Relaxed structures from a DFT study of the etch step (*Si)GeI3 + HCl(g) → *SiH + GeI3Cl(g) (HCl breaking the last Ge-Si back bond) on Si(111), with one H on each top Si atom

They can include metastable forms and reference structures, such as a clean host or a free molecule. Learned potentials proposed many of the starting structures, and made any amorphous part.

A slab (1 Ge, 17 H, 3 I and 54 Si atoms), relaxed in r2SCAN+rVV10 with the first 27 atoms held:
75
Lattice="11.531 0 0 -5.7655 9.9861 0 0 0 25" pbc="T T F"
H 1.922 1.11 6
H 5.765 1.11 6
H 9.609 1.11 6
H 0 4.438 6
H 3.844 4.438 6
H 7.687 4.438 6
H -1.922 7.767 6
H 1.922 7.767 6
H 5.766 7.767 6
Si 1.922 1.11 7.496
Si 5.765 1.11 7.496
Si 9.609 1.11 7.496
Si 0 4.438 7.496
Si 3.844 4.438 7.496
Si 7.687 4.438 7.496
Si -1.922 7.767 7.496
Si 1.922 7.767 7.496
Si 5.766 7.767 7.496
Si 0 0 8.28
Si 3.844 0 8.28
Si 7.687 0 8.28
Si -1.922 3.329 8.28
Si 1.922 3.329 8.28
Si 5.766 3.329 8.28
Si -3.844 6.657 8.28
Si 0 6.657 8.28
Si 3.844 6.657 8.28
Si 3.844 0.011 10.622
Si 7.693 0.002 10.628
Si 11.526 0.003 10.628
Si 1.922 3.328 10.639
Si 5.766 3.328 10.639
Si 9.609 3.322 10.628
Si 0.01 6.651 10.622
Si 3.844 6.657 10.639
Si 7.678 6.651 10.622
Si 0.001 2.218 11.43
Si 3.845 2.227 11.442
Si 7.689 2.218 11.43
Si 1.93 5.543 11.442
Si 5.759 5.543 11.442
Si -1.921 5.55 11.375
Si -3.84 8.874 11.375
Si -0.002 8.874 11.375
Si 3.844 8.876 11.43
Si -1.921 5.559 13.704
Si -3.833 8.87 13.704
Si -0.01 8.87 13.704
Si 0.001 2.218 13.786
Si 3.845 2.201 13.815
Si 7.69 2.217 13.787
Si 1.907 5.556 13.815
Si 5.782 5.555 13.815
Si 3.845 8.876 13.787
Si 1.913 1.072 14.524
Si 5.778 1.072 14.524
Si 9.611 1.108 14.549
Si -0.036 4.447 14.524
Si 7.726 4.446 14.524
Si -1.921 7.766 14.488
Si 1.896 7.793 14.524
Si 5.794 7.792 14.524
Si 3.845 4.437 14.566
H 1.912 0.959 16.008
H 5.779 0.958 16.008
H 9.612 1.108 16.044
H -0.134 4.502 16.008
H 7.825 4.501 16.008
H -1.921 7.766 15.982
H 5.892 7.849 16.008
H 1.799 7.851 16.008
Ge 3.845 4.437 17.015
I 1.837 3.277 18.067
I 5.853 3.278 18.067
I 3.846 6.755 18.068

A slab (1 Ge, 17 H, 3 I and 54 Si atoms), relaxed in r2SCAN+rVV10 with the first 27 atoms held:
75
Lattice="11.531 0 0 -5.7655 9.9861 0 0 0 25" pbc="T T F"
H 1.922 1.11 6
H 5.765 1.11 6
H 9.609 1.11 6
H 0 4.438 6
H 3.844 4.438 6
H 7.687 4.438 6
H -1.922 7.767 6
H 1.922 7.767 6
H 5.766 7.767 6
Si 1.922 1.11 7.496
Si 5.765 1.11 7.496
Si 9.609 1.11 7.496
Si 0 4.438 7.496
Si 3.844 4.438 7.496
Si 7.687 4.438 7.496
Si -1.922 7.767 7.496
Si 1.922 7.767 7.496
Si 5.766 7.767 7.496
Si 0 0 8.28
Si 3.844 0 8.28
Si 7.687 0 8.28
Si -1.922 3.329 8.28
Si 1.922 3.329 8.28
Si 5.766 3.329 8.28
Si -3.844 6.657 8.28
Si 0 6.657 8.28
Si 3.844 6.657 8.28
Si 3.844 0.009 10.631
Si -1.922 3.331 10.619
Si 1.928 3.332 10.638
Si 5.76 3.332 10.638
Si 0.008 6.652 10.631
Si 3.844 6.651 10.638
Si 7.68 6.653 10.631
Si -5.763 9.985 10.62
Si 1.92 9.985 10.619
Si -0.001 2.218 11.393
Si 7.69 2.218 11.393
Si -1.921 5.551 11.4
Si -3.84 8.874 11.4
Si -0.002 8.874 11.399
Si 3.844 8.878 11.393
Si 3.845 2.226 11.454
Si 1.929 5.544 11.454
Si 5.76 5.544 11.454
Si -0.006 2.215 13.731
Si 7.696 2.214 13.731
Si -1.921 5.553 13.741
Si -3.838 8.873 13.741
Si -0.004 8.873 13.74
Si 3.844 8.884 13.732
Si 3.845 2.202 13.834
Si 1.909 5.555 13.833
Si 5.781 5.555 13.833
Si 1.891 1.094 14.523
Si 5.801 1.093 14.524
Si 9.611 1.109 14.507
Si -0.028 4.417 14.524
Si 7.719 4.416 14.524
Si -1.92 7.766 14.52
Si 1.925 7.802 14.523
Si 5.764 7.802 14.523
Si 3.845 4.438 14.585
H 1.804 1.054 16.01
H 5.887 1.051 16.01
H 9.611 1.11 16.001
H -0.105 4.362 16.01
H 7.797 4.361 16.011
H -1.919 7.767 16.015
H 1.932 7.896 16.009
H 5.756 7.896 16.01
Ge 3.847 4.438 17.057
I 3.847 2.124 18.122
I 1.843 5.593 18.124
I 5.85 5.595 18.123

A slab (1 Ge, 17 H, 3 I and 54 Si atoms), relaxed in r2SCAN+rVV10 with the first 27 atoms held:
75
Lattice="11.531 0 0 -5.7655 9.9861 0 0 0 27.5" pbc="T T F"
H 1.922 1.11 6
H 5.765 1.11 6
H 9.609 1.11 6
H 0 4.438 6
H 3.844 4.438 6
H 7.687 4.438 6
H -1.922 7.767 6
H 1.922 7.767 6
H 5.766 7.767 6
Si 1.922 1.11 7.496
Si 5.765 1.11 7.496
Si 9.609 1.11 7.496
Si 0 4.438 7.496
Si 3.844 4.438 7.496
Si 7.687 4.438 7.496
Si -1.922 7.767 7.496
Si 1.922 7.767 7.496
Si 5.766 7.767 7.496
Si 0 0 8.28
Si 3.844 0 8.28
Si 7.687 0 8.28
Si -1.922 3.329 8.28
Si 1.922 3.329 8.28
Si 5.766 3.329 8.28
Si -3.844 6.657 8.28
Si 0 6.657 8.28
Si 3.844 6.657 8.28
Si 3.844 0.011 10.622
Si 7.693 0.003 10.628
Si 11.525 0.003 10.628
Si 1.922 3.328 10.639
Si 5.766 3.328 10.639
Si 9.61 3.322 10.628
Si 0.01 6.652 10.622
Si 3.844 6.658 10.639
Si 7.678 6.652 10.622
Si 0.001 2.219 11.43
Si 3.844 2.227 11.443
Si 7.688 2.218 11.43
Si 1.93 5.543 11.442
Si 5.759 5.543 11.443
Si -1.921 5.55 11.375
Si -3.841 8.875 11.374
Si -0.002 8.875 11.374
Si 3.844 8.876 11.43
Si -1.921 5.559 13.703
Si -3.833 8.87 13.703
Si -0.01 8.871 13.703
Si 0 2.218 13.787
Si 3.845 2.201 13.816
Si 7.69 2.218 13.787
Si 1.907 5.557 13.815
Si 5.782 5.556 13.816
Si 3.844 8.877 13.787
Si 1.913 1.072 14.524
Si 5.778 1.072 14.524
Si 9.611 1.109 14.549
Si -0.036 4.447 14.524
Si 7.726 4.447 14.525
Si -1.921 7.767 14.488
Si 1.895 7.794 14.524
Si 5.793 7.793 14.524
Si 3.844 4.438 14.565
H 1.911 0.957 16.008
H 5.78 0.957 16.009
H 9.611 1.109 16.045
H -0.135 4.503 16.008
H 7.826 4.502 16.009
H -1.92 7.766 15.982
H 1.797 7.851 16.008
H 5.892 7.851 16.008
Ge 3.846 4.438 17.014
I 1.838 3.278 18.066
I 5.854 3.279 18.065
I 3.844 6.757 18.065

A slab (1 Cl, 1 Ge, 18 H, 3 I and 54 Si atoms), relaxed in r2SCAN+rVV10 with the first 27 atoms held:
77
Lattice="11.531 0 0 -5.7655 9.9861 0 0 0 27.5" pbc="T T F"
H 1.922 1.11 6
H 5.765 1.11 6
H 9.609 1.11 6
H 0 4.438 6
H 3.844 4.438 6
H 7.687 4.438 6
H -1.922 7.767 6
H 1.922 7.767 6
H 5.766 7.767 6
Si 1.922 1.11 7.496
Si 5.765 1.11 7.496
Si 9.609 1.11 7.496
Si 0 4.438 7.496
Si 3.844 4.438 7.496
Si 7.687 4.438 7.496
Si -1.922 7.767 7.496
Si 1.922 7.767 7.496
Si 5.766 7.767 7.496
Si 0 0 8.28
Si 3.844 0 8.28
Si 7.687 0 8.28
Si -1.922 3.329 8.28
Si 1.922 3.329 8.28
Si 5.766 3.329 8.28
Si -3.844 6.657 8.28
Si 0 6.657 8.28
Si 3.844 6.657 8.28
Si 3.844 0.01 10.624
Si 7.692 0.001 10.628
Si 11.527 0.002 10.628
Si 1.923 3.328 10.639
Si 5.765 3.328 10.639
Si 9.611 3.321 10.625
Si 0.009 6.653 10.622
Si 3.844 6.658 10.639
Si 7.678 6.653 10.622
Si 0.001 2.217 11.428
Si 3.845 2.227 11.447
Si 7.69 2.218 11.424
Si -1.922 5.548 11.369
Si 1.929 5.543 11.44
Si 5.759 5.543 11.44
Si -3.84 8.875 11.38
Si -0.003 8.874 11.382
Si 3.844 8.876 11.431
Si -1.922 5.557 13.694
Si -3.83 8.871 13.71
Si -0.013 8.869 13.714
Si 0.002 2.217 13.784
Si 3.845 2.199 13.822
Si 7.692 2.217 13.777
Si 1.903 5.558 13.813
Si 5.784 5.558 13.813
Si 3.844 8.876 13.788
Si 1.911 1.073 14.533
Si 5.784 1.076 14.524
Si 9.612 1.109 14.546
Si -0.039 4.445 14.519
Si 7.726 4.443 14.518
Si -1.923 7.756 14.491
Si 1.896 7.794 14.528
Si 5.794 7.794 14.525
Si 3.844 4.441 14.557
H 1.899 0.968 16.017
H 5.813 0.977 16.007
H 9.608 1.113 16.041
H -0.14 4.503 16.003
H 7.825 4.496 16.003
H -1.926 7.72 15.981
H 1.802 7.846 16.012
H 5.892 7.847 16.009
Ge 3.823 4.467 17.008
I 1.828 3.303 18.068
I 5.837 3.291 18.085
I 3.859 6.773 18.075
Cl -1.75 9.732 18.205
H 4.475 0.952 18.281

A slab (1 Cl, 1 Ge, 18 H, 3 I and 54 Si atoms), relaxed in r2SCAN+rVV10 with the first 27 atoms held:
77
Lattice="11.531 0 0 -5.7655 9.9861 0 0 0 27.5" pbc="T T F"
H 1.922 1.11 6
H 5.765 1.11 6
H 9.609 1.11 6
H 0 4.438 6
H 3.844 4.438 6
H 7.687 4.438 6
H -1.922 7.767 6
H 1.922 7.767 6
H 5.766 7.767 6
Si 1.922 1.11 7.496
Si 5.765 1.11 7.496
Si 9.609 1.11 7.496
Si 0 4.438 7.496
Si 3.844 4.438 7.496
Si 7.687 4.438 7.496
Si -1.922 7.767 7.496
Si 1.922 7.767 7.496
Si 5.766 7.767 7.496
Si 0 0 8.28
Si 3.844 0 8.28
Si 7.687 0 8.28
Si -1.922 3.329 8.28
Si 1.922 3.329 8.28
Si 5.766 3.329 8.28
Si -3.844 6.657 8.28
Si 0 6.657 8.28
Si 3.844 6.657 8.28
Si 3.844 0.011 10.623
Si 7.692 0.002 10.628
Si 11.527 0.002 10.628
Si 1.923 3.328 10.639
Si 5.766 3.328 10.639
Si 9.608 3.321 10.625
Si 0.01 6.653 10.622
Si 3.844 6.658 10.639
Si 7.679 6.653 10.622
Si 0 2.219 11.425
Si 3.845 2.227 11.446
Si 7.688 2.218 11.429
Si -1.92 5.548 11.37
Si 1.93 5.544 11.441
Si 5.76 5.544 11.44
Si -3.84 8.875 11.381
Si -0.002 8.876 11.379
Si 3.845 8.877 11.431
Si -1.92 5.557 13.696
Si -3.829 8.87 13.712
Si -0.012 8.872 13.709
Si -0.001 2.218 13.779
Si 3.846 2.199 13.821
Si 7.688 2.216 13.785
Si 1.906 5.56 13.813
Si 5.786 5.559 13.813
Si 3.846 8.877 13.788
Si 1.909 1.076 14.524
Si 5.779 1.073 14.533
Si 9.611 1.11 14.547
Si -0.035 4.446 14.519
Si 7.728 4.445 14.52
Si -1.919 7.758 14.491
Si 1.896 7.796 14.525
Si 5.794 7.794 14.527
Si 3.846 4.442 14.555
H 1.884 0.974 16.007
H 5.788 0.967 16.017
H 9.614 1.112 16.042
H -0.132 4.498 16.005
H 7.829 4.504 16.004
H -1.916 7.728 15.981
H 5.89 7.847 16.012
H 1.799 7.85 16.009
Ge 3.869 4.465 17.006
I 1.855 3.288 18.082
I 5.863 3.301 18.069
I 3.832 6.77 18.073
Cl -2.101 9.722 18.242
H 3.205 0.944 18.283

A molecule (1 Cl, 1 Ge and 3 I atoms), relaxed in r2SCAN+rVV10:
5
pbc="F F F"
Ge 0.018 -0.03 -0.018
I 1.126 2.102 -0.715
I -2.401 -0.02 -0.658
I 0.283 -0.405 2.441
Cl 0.974 -1.647 -1.048
